Relaxed structures from a DFT study of an O vacancy near the interface of orthorhombic Hf0.5Zr0.5O2(100) on amorphous SiO2

They can include metastable forms and reference structures, such as a clean host or a free molecule. Learned potentials proposed many of the starting structures, and made any amorphous part.

A periodic cell (Hf50O347Si74Zr50, charge +1, net moment 1 μB), relaxed in HSE06:
521
Lattice="11.3553 11.343 0 -11.2586 11.343 0 0 0 25.8547" pbc="T T T"
O -1.612 7.989 0.038
O -1.562 19.317 0.015
O -0.014 21.58 0.025
O -0.103 10.252 0.058
O 2.887 5.999 0.152
O -6.344 7.643 0.243
O 4.959 7.649 0.242
O -4.545 12.396 0.2
O 6.801 12.41 0.185
O -1.953 13.182 0.216
O 2.938 17.343 0.164
O 0.363 6.797 0.318
O -4.03 8.844 0.256
O 7.279 8.845 0.265
O 9.377 13.227 0.272
O 0.405 18.119 0.315
O -8.817 10.933 0.398
O 2.454 10.92 0.37
O -6.35 15.487 0.41
O 4.964 15.484 0.404
Zr -2.185 4.129 0.955
Hf 1.1 4.994 0.978
Zr -8.85 13.186 0.978
Zr 2.462 13.172 0.967
Zr -2.143 15.466 0.955
Hf 1.152 16.315 0.97
Hf -7.737 9.288 1.08
Hf 3.564 9.297 1.061
Zr -0.009 8.597 1.22
Zr 0.043 19.93 1.201
Zr 4.647 5.849 1.31
Zr -4.47 10.669 1.314
Zr 6.841 10.689 1.288
Zr 4.701 17.178 1.313
Hf -3.076 7.397 1.415
Hf -0.798 11.944 1.442
Hf 10.517 11.943 1.432
Hf -5.366 14.131 1.388
Hf 5.967 14.127 1.367
Hf -3.026 18.737 1.408
O 8.802 10.748 1.741
O -0.39 3.713 1.842
O -2.515 10.754 1.76
O -7.027 12.971 1.807
O 4.293 12.967 1.79
O -0.354 15.042 1.837
O -4.714 6.213 1.883
O 1.868 8.462 1.889
O -4.665 17.55 1.876
O 1.914 19.798 1.886
O -6.003 10.082 2.41
O 5.32 10.089 2.403
O -3.576 14.665 2.421
O 2.057 14.747 2.449
O 7.74 14.672 2.432
O 0.933 1.092 2.452
O 2.015 3.405 2.453
O 0.977 12.433 2.461
O -2.416 5.614 2.59
O -1.404 7.935 2.576
O -2.368 16.949 2.585
O -1.349 19.272 2.562
O 3.188 5.585 2.651
O -7.152 7.908 2.67
O 4.158 7.914 2.664
O -0.279 10.237 2.696
O 3.239 16.923 2.654
O -0.223 21.573 2.682
O -4.793 12.359 2.763
O 6.526 12.366 2.75
O 0.702 6.159 2.929
O -3.827 8.723 2.948
O 0.751 17.492 2.931
O 7.492 8.7 2.957
O -8.293 10.744 3.04
O 3.017 10.752 3.024
O -5.97 15.402 3.005
O 5.341 15.403 2.997
O -1.51 1.627 3.094
O -1.475 12.981 3.092
Zr 0.251 2.85 3.623
Zr 2.426 7.333 3.624
Zr -6.674 11.852 3.635
Zr 4.643 11.855 3.618
Zr 0.301 14.192 3.622
Zr 2.468 18.666 3.625
Zr -4.245 5.118 3.659
Zr -2.036 9.701 3.737
Zr 9.274 9.697 3.724
Zr -4.198 16.466 3.659
Hf 3.425 4.086 4.028
Hf -1.001 6.305 4.026
Hf -5.656 8.59 3.975
Hf 5.656 8.596 3.966
Hf -10.051 10.882 3.989
Hf 1.261 10.886 3.987
Hf -3.311 13.157 4.028
Hf 8.002 13.157 4.023
Hf 3.478 15.423 4.023
Hf -0.951 17.646 4.023
O -0.956 4.25 4.522
O -5.463 6.542 4.479
O 5.842 6.541 4.475
O 1.261 8.802 4.503
O -3.193 11.113 4.538
O 8.116 11.107 4.527
O -7.74 13.345 4.474
O 3.567 13.34 4.467
O -0.907 15.593 4.522
O 1.309 20.142 4.504
O 0.518 1.286 5.024
O -6.233 10.346 5.033
O 5.074 10.349 5.024
O 0.563 12.63 5.025
O 2.761 5.823 5.118
O -1.73 8.099 5.06
O -3.955 14.908 5.055
O 7.355 14.906 5.057
O 2.81 17.162 5.118
O -1.68 19.442 5.055
O 1.686 3.556 5.235
O -2.825 5.828 5.223
O 1.736 14.896 5.234
O -2.778 17.173 5.221
O -7.35 8.082 5.271
O 3.959 8.084 5.266
O -0.581 10.382 5.275
O 6.257 12.64 5.344
O -0.532 21.724 5.271
O -5.055 12.641 5.352
O 0.199 6.542 5.711
O -4.326 8.832 5.661
O 6.978 8.831 5.662
O -8.818 11.102 5.711
O 2.488 11.101 5.709
O -2.075 13.38 5.748
O 9.236 13.378 5.746
O -6.563 15.618 5.712
O 4.746 15.615 5.708
O 0.247 17.884 5.71
Zr -2.195 4.086 6.303
Zr 4.579 6.351 6.288
Zr 0.082 8.636 6.275
Zr -4.447 10.893 6.295
Zr 6.862 10.891 6.288
Zr -8.947 13.149 6.289
Zr 2.361 13.147 6.287
Zr -2.147 15.431 6.303
Zr 4.627 17.69 6.288
Zr 0.129 19.978 6.274
Hf -3.182 7.433 6.595
Hf -7.654 9.686 6.618
Hf 3.656 9.688 6.614
Hf -0.891 11.983 6.613
Hf 10.417 11.982 6.613
Hf -3.133 18.779 6.594
Hf 1.367 5.143 6.662
Hf -5.4 14.231 6.67
Hf 5.91 14.228 6.665
Hf 1.415 16.484 6.66
O -4.878 6.254 7.113
O 1.927 8.582 7.135
O -4.83 17.6 7.114
O 1.973 19.925 7.136
O -0.359 4.002 7.172
O -2.627 10.857 7.183
O 8.681 10.855 7.179
O -7.124 13.108 7.195
O 4.184 13.107 7.19
O -0.312 15.343 7.172
O 0.828 1.146 7.591
O -1.41 7.968 7.64
O 5.409 10.25 7.646
O 0.876 12.488 7.589
O -1.362 19.312 7.64
O 3.149 5.677 7.69
O -5.899 10.249 7.653
O -3.631 14.793 7.717
O 7.677 14.79 7.715
O 3.195 17.017 7.688
O -2.533 5.703 7.842
O -0.27 10.229 7.826
O -2.484 17.048 7.843
O -0.222 21.573 7.828
O 1.99 3.41 7.941
O -7.036 7.995 7.871
O 4.273 7.998 7.872
O 2.036 14.751 7.939
O -4.737 12.519 7.989
O 6.571 12.519 7.985
O 0.763 6.29 8.336
O -3.784 8.592 8.316
O 7.525 8.591 8.318
O 0.809 17.633 8.335
O -1.529 1.777 8.415
O -8.234 10.841 8.368
O 3.074 10.842 8.367
O -1.482 13.121 8.417
O -6.01 15.325 8.42
O 5.295 15.322 8.415
Zr -4.365 5.232 8.912
Zr 2.507 7.446 8.883
Zr -2.079 9.751 8.884
Zr 9.228 9.752 8.886
Zr -4.317 16.58 8.915
Zr 2.551 18.788 8.881
Zr 0.182 2.897 8.95
Zr -6.513 11.997 8.965
Zr 4.796 11.996 8.961
Zr 0.229 14.24 8.95
Hf -10.081 10.836 9.148
Hf 1.226 10.834 9.145
Hf -1.092 6.431 9.178
Hf -1.044 17.778 9.181
Hf -5.599 8.721 9.288
Hf 5.71 8.722 9.29
Hf 3.428 4.054 9.355
Hf -3.323 13.288 9.353
Hf 7.986 13.282 9.351
Hf 3.476 15.392 9.351
O -5.595 6.629 9.683
O 5.71 6.63 9.688
O 1.222 8.784 9.654
O 1.271 20.129 9.657
O -0.984 4.372 9.826
O -0.934 15.718 9.827
O -2.991 11.3 9.977
O 8.314 11.295 9.975
O -7.711 13.33 9.998
O 3.595 13.326 10
O 0.651 1.232 10.099
O 0.698 12.573 10.096
O -1.7 8.171 10.226
O -6.131 10.486 10.243
O 5.185 10.488 10.235
O -1.648 19.518 10.231
O 2.739 5.847 10.256
O 2.785 17.185 10.252
O -2.886 5.987 10.398
O -0.586 10.394 10.357
O -3.949 15.071 10.411
O 7.36 15.064 10.404
O -2.837 17.336 10.402
O -0.533 21.739 10.365
O -7.408 8.217 10.546
O 1.614 3.561 10.628
O 3.899 8.224 10.557
O -5.053 12.817 10.635
O 6.255 12.813 10.635
O 1.661 14.9 10.629
O -4.274 8.982 10.936
O 7.033 8.979 10.939
O 0.015 6.574 11.005
O 4.719 15.669 11.044
O 0.066 17.918 11.009
O -2.136 2.232 11.137
O -9.025 10.866 11.12
O 2.269 10.857 11.12
O -2.091 13.579 11.137
O -6.589 15.673 11.05
Zr 0.129 8.684 11.437
Zr 4.508 17.765 11.441
Zr 0.181 20.028 11.446
Zr -2.26 4.294 11.49
Zr 4.461 6.43 11.452
Zr -9.076 12.91 11.512
Zr 2.225 12.904 11.512
Zr -2.21 15.644 11.493
Zr -4.564 10.987 11.682
Zr 6.741 10.98 11.684
Hf -1.28 11.772 11.656
Hf 10.034 11.773 11.667
Hf -3.072 7.576 11.826
Hf -3.018 18.926 11.836
Hf 1.234 5.287 11.852
Hf 1.283 16.624 11.851
O -4.92 6.407 12.147
Hf -5.345 14.417 12.109
Hf 5.95 14.4 12.103
O 6.389 6.412 12.156
O 1.808 8.262 12.301
Hf -7.951 9.517 12.315
Hf 3.335 9.522 12.339
O 1.868 19.609 12.293
O -0.44 4.011 12.517
O -0.393 15.353 12.517
O 0.277 1.506 12.598
O 8.455 11.148 12.594
O -2.852 11.15 12.595
O 0.315 12.843 12.592
O 3 5.851 12.833
O 3.057 17.178 12.828
O -1.414 8.202 12.872
O -0.346 10.35 12.932
O -1.36 19.553 12.887
O -0.292 21.699 12.947
O -2.531 5.823 12.987
O 3.5 12.333 12.972
O -7.795 12.367 12.979
O -2.47 17.176 12.992
O -6.141 10.424 13.081
O 5.161 10.406 13.079
O -5.178 12.641 13.137
O 6.117 12.624 13.138
O -6.687 7.769 13.171
O 4.619 7.765 13.191
O -3.799 15.186 13.232
O 7.492 15.174 13.214
O 1.899 3.301 13.269
O 1.935 14.628 13.275
Si 0.289 2.89 13.407
Si 0.323 14.224 13.406
O -4.015 8.312 13.521
O 7.296 8.32 13.527
Si -5.198 7.268 13.56
Si 6.113 7.273 13.571
O -6.719 14.796 13.574
O 4.569 14.765 13.564
O 0.797 5.871 13.771
Si -6.469 11.878 13.779
Si 4.828 11.858 13.781
O 0.855 17.208 13.772
Si -0.982 9.303 14.004
Si -0.915 20.647 14.024
Si -3.508 5.174 14.13
Si -3.438 16.532 14.145
O -8.583 9.874 14.185
O 2.693 9.877 14.209
Si 2.267 6.157 14.324
Si 2.33 17.479 14.32
Si 3.169 3.546 14.376
Si 3.208 14.859 14.383
O -4.825 6.05 14.603
O -4.76 17.4 14.614
O 0.281 8.757 14.832
O 0.365 20.098 14.827
O -0.239 2.689 14.869
O -0.239 14.017 14.858
O -2.127 9.615 15.104
O 9.22 9.614 15.146
O 2.895 4.921 15.168
O 2.5 7.466 15.218
Si 1.847 8.955 15.211
O 2.945 16.241 15.168
O 2.583 18.795 15.196
Si 1.936 20.286 15.185
O -6.491 12.037 15.411
O 4.785 11.997 15.408
O -2.642 4.976 15.476
O -8.375 13.74 15.488
O 2.905 13.703 15.479
O -2.567 16.36 15.495
O 0.37 11.631 15.986
O -10.85 11.654 16.004
Si -0.209 1.781 16.199
Si -0.202 13.117 16.194
O -1.825 7.349 16.421
Si -7.131 13.206 16.356
Si 4.131 13.152 16.369
O 5.112 14.447 16.541
O -6.158 14.51 16.529
O -1.706 18.713 16.469
Si -2.136 8.934 16.583
O -1.75 12.938 16.626
O 9.595 12.92 16.593
Si -2.011 20.302 16.641
Si -1.921 5.764 16.701
O 1.725 9.564 16.736
Si -1.828 17.128 16.726
O 1.856 20.897 16.708
O -0.518 5.021 17.023
O -0.438 16.36 17.041
Si 0.471 10.497 17.163
Si 0.629 21.848 17.162
O 0.562 2.66 17.316
O 0.603 13.986 17.293
O 7.546 14.333 17.347
O -3.583 9.117 17.354
O -0.931 9.679 17.392
O -3.741 14.416 17.388
O -0.778 21.049 17.405
O 7.835 9.146 17.462
Si -5.198 14.971 17.74
Si 6.088 14.85 17.759
O 3.691 12.724 17.877
O -7.555 12.782 17.88
Si -2.522 13.527 17.903
Si 8.787 13.476 17.867
Si -0.231 3.835 18.1
O -2.686 5.56 18.095
Si -0.14 15.169 18.109
O 6.138 16.425 18.147
O -5.127 16.549 18.114
O -2.587 16.921 18.126
O -10.42 11.336 18.526
O 0.687 11.369 18.52
O -1.562 3.103 18.693
O 8.262 12.22 18.716
O -1.478 14.453 18.729
Si -4.266 8.865 18.821
O -3.107 12.296 18.763
Si 7.165 8.92 18.946
Si -3.988 5.762 18.984
Si -3.89 17.163 19.003
O 5.605 14.022 19.057
O -5.716 14.195 19.061
O -4.076 7.337 19.232
O -5.867 9.063 19.168
O 5.559 9.097 19.248
O 0.626 4.382 19.326
O 7.363 7.376 19.345
Si 4.275 13.157 19.346
Si -7.006 13.284 19.328
O 0.755 15.692 19.318
O 1.298 6.934 19.691
O 1.391 18.246 19.704
O -3.499 9.876 19.824
O 7.956 9.916 19.946
Si 0.281 10.96 20.028
Si -2.826 11.313 19.993
Si 8.605 11.388 20.048
Si 0.45 22.292 20.015
O 0.615 9.404 20.072
O 4.693 11.833 20.145
O -6.45 11.98 20.131
O 0.626 20.706 20.061
O -1.281 11.194 20.317
O 10.184 11.321 20.276
O -3.836 5.059 20.422
Si 1.1 5.48 20.371
O 3.139 8.719 20.421
O -7.974 14.018 20.406
O 3.345 13.992 20.396
O -3.811 16.358 20.408
Si 1.25 16.777 20.375
O -8.207 8.762 20.476
Si 1.594 8.256 20.581
Si -6.6 8.766 20.599
Si 4.742 8.81 20.642
Si 1.611 19.577 20.594
O 2.708 16.426 20.933
O 2.533 5.089 20.969
O -10.02 11.692 21.14
O 1.038 11.812 21.15
O 5.146 15.676 21.229
O -6.268 15.814 21.157
O -3.529 12.014 21.288
O 8.024 12.2 21.288
Si 3.512 3.939 21.443
O -6.091 7.453 21.372
O 5.242 7.455 21.378
Si 3.631 15.226 21.442
Si -6.541 11.489 21.64
Si -4.763 15.978 21.643
O 0.116 5.6 21.651
O 5.086 9.946 21.747
O -6.171 9.956 21.666
Si 4.722 11.509 21.735
Si 6.649 15.947 21.701
O 0.259 16.87 21.657
O 1.093 7.973 22.099
O 1.108 19.293 22.106
O -4.279 14.502 22.169
O 7.306 14.596 22.263
O 3.3 11.751 22.401
Si -4.081 12.961 22.401
Si 7.286 13.002 22.439
O -7.808 11.894 22.469
O 5.778 12.437 22.526
Si -9.447 12.002 22.601
Si 1.732 12 22.584
O -4.786 5.765 22.832
Si 0.452 6.665 22.836
O -4.764 17.068 22.831
Si 0.513 17.961 22.837
Si -5.821 7.007 22.915
Si 5.486 7.009 22.917
O 3.401 3.669 23.04
O 3.419 14.992 23.035
O 1.449 2.128 23.151
O 1.434 13.475 23.176
O 4.108 6.669 23.661
O -0.892 6.812 23.709
O -9.928 10.911 23.692
O 1.206 10.922 23.683
O 4.159 18.012 23.665
O -0.846 18.091 23.69
O 1.628 6.226 23.838
O -5.127 8.22 23.758
O 6.213 8.181 23.778
O -3.357 12.689 23.787
O 8.12 12.729 23.8
O 1.686 17.566 23.855
Si 2.529 2.869 24.166
Si 2.554 14.188 24.151
Si 2.838 6.942 24.667
Si 2.895 18.284 24.678
O -7.92 13.104 24.991
O 3.35 13.073 24.984
O 2.689 8.469 25.162
O 2.742 19.814 25.167
Si -1.102 6.457 25.293
Si -5.413 8.67 25.27
Si 5.9 8.67 25.27
Si -10.114 11.082 25.281
Si 1.14 11.093 25.274
Si -3.37 13.23 25.318
Si 7.988 13.245 25.299
Si -1.054 17.778 25.284
O 1.867 3.584 25.505
O -0.612 4.817 25.546
O 1.923 14.92 25.508
O -0.57 16.137 25.543
O -6.079 10.098 25.643
O 5.23 10.097 25.639
O -3.818 14.739 25.637
O 7.506 14.747 25.655
O 0.617 1.203 25.775
O -2.652 5.904 25.833
O 0.64 12.557 25.797
O -2.607 17.233 25.831
